Relaxed surfaces of Cu17Sn2 (R-3m)

Miller indices refer to the conventional cell with roughly a = 8.4 Å, c = 12.5 Å. A slab's termination, or an adsorbate's site, needn't be the most stable one. Unless it was free, the lattice is the bulk crystal's, which may come from another functional.

A (10-11) slab (68 Cu and 8 Sn atoms), relaxed in RPBE:
76
Lattice="6.5111 0 0 1.7845 12.8994 0 0 0 27.0854" pbc="T T F"
Cu 1.149 6.725 7.199
Cu 2.164 4.728 8.141
Cu 5.83 8.008 8.14
Cu 5.121 1.141 8.186
Sn 5.544 4.805 8.228
Cu 2.713 11.348 8.166
Sn 6.326 11.206 8.284
Cu 2.495 0.403 8.545
Cu 0.872 2.308 8.52
Cu 3.337 6.987 8.451
Cu 1.649 8.879 8.469
Cu 3.353 2.775 9.07
Cu 4.071 9.391 9.124
Cu 1.006 6.565 9.713
Cu 0.159 0.126 9.875
Cu 5.64 2.79 10.29
Cu 1.408 3.93 10.306
Cu 3.612 5.124 10.28
Cu 4.976 7.264 10.288
Cu 2.176 10.443 10.342
Cu 4.125 0.785 10.366
Cu 6.394 9.348 10.385
Cu 4.44 11.59 10.416
Cu 2.629 7.992 10.981
Cu 1.791 1.544 11.072
Cu 5.972 5.166 11.225
Cu 6.807 11.644 11.417
Cu 1.861 5.55 12.145
Cu 6.652 7.489 12.145
Cu 5.74 1.106 12.24
Cu 2.72 11.995 12.252
Cu 4.261 6.448 12.533
Cu 3.336 0.116 12.611
Cu 0.517 3.336 12.571
Sn 3.73 3.276 12.63
Sn 4.598 9.648 12.623
Cu 1.399 9.737 12.565
Cu 2.256 7.596 13.498
Cu 1.313 1.186 13.587
Cu 3.052 5.446 14.514
Sn 6.35 5.505 14.455
Cu 6.744 8.665 14.475
Cu 3.955 11.944 14.521
Sn 7.267 12.033 14.462
Cu 5.819 2.334 14.552
Cu 4.34 7.675 14.845
Cu 2.634 9.686 14.833
Cu 3.428 1.293 14.94
Cu 1.708 3.232 14.94
Cu 5.058 10.037 15.668
Cu 4.108 3.616 15.86
Cu 1.778 7.237 16.013
Cu 0.94 0.79 16.105
Cu 5.955 7.996 16.719
Cu 7.425 10.091 16.67
Cu 3.177 11.238 16.744
Cu 5.47 12.333 16.701
Cu 5.104 1.518 16.798
Cu 6.468 3.658 16.805
Cu 2.161 4.852 16.78
Cu 4.44 5.992 16.796
Cu 3.41 8.656 17.211
Cu 2.563 2.216 17.372
Cu 6.727 6.006 18.015
Cu 7.793 12.29 17.962
Cu 7.585 8.379 18.54
Cu 6.743 1.794 18.634
Cu 2.697 6.474 18.565
Cu 3.704 12.802 18.617
Sn 5.539 10.475 18.802
Cu 4.25 0.773 18.945
Sn 4.536 3.976 18.857
Cu 1.405 4.054 18.945
Cu 4.959 7.64 18.9
Cu 2.64 10.332 18.919
Cu 2.42 2.056 19.887
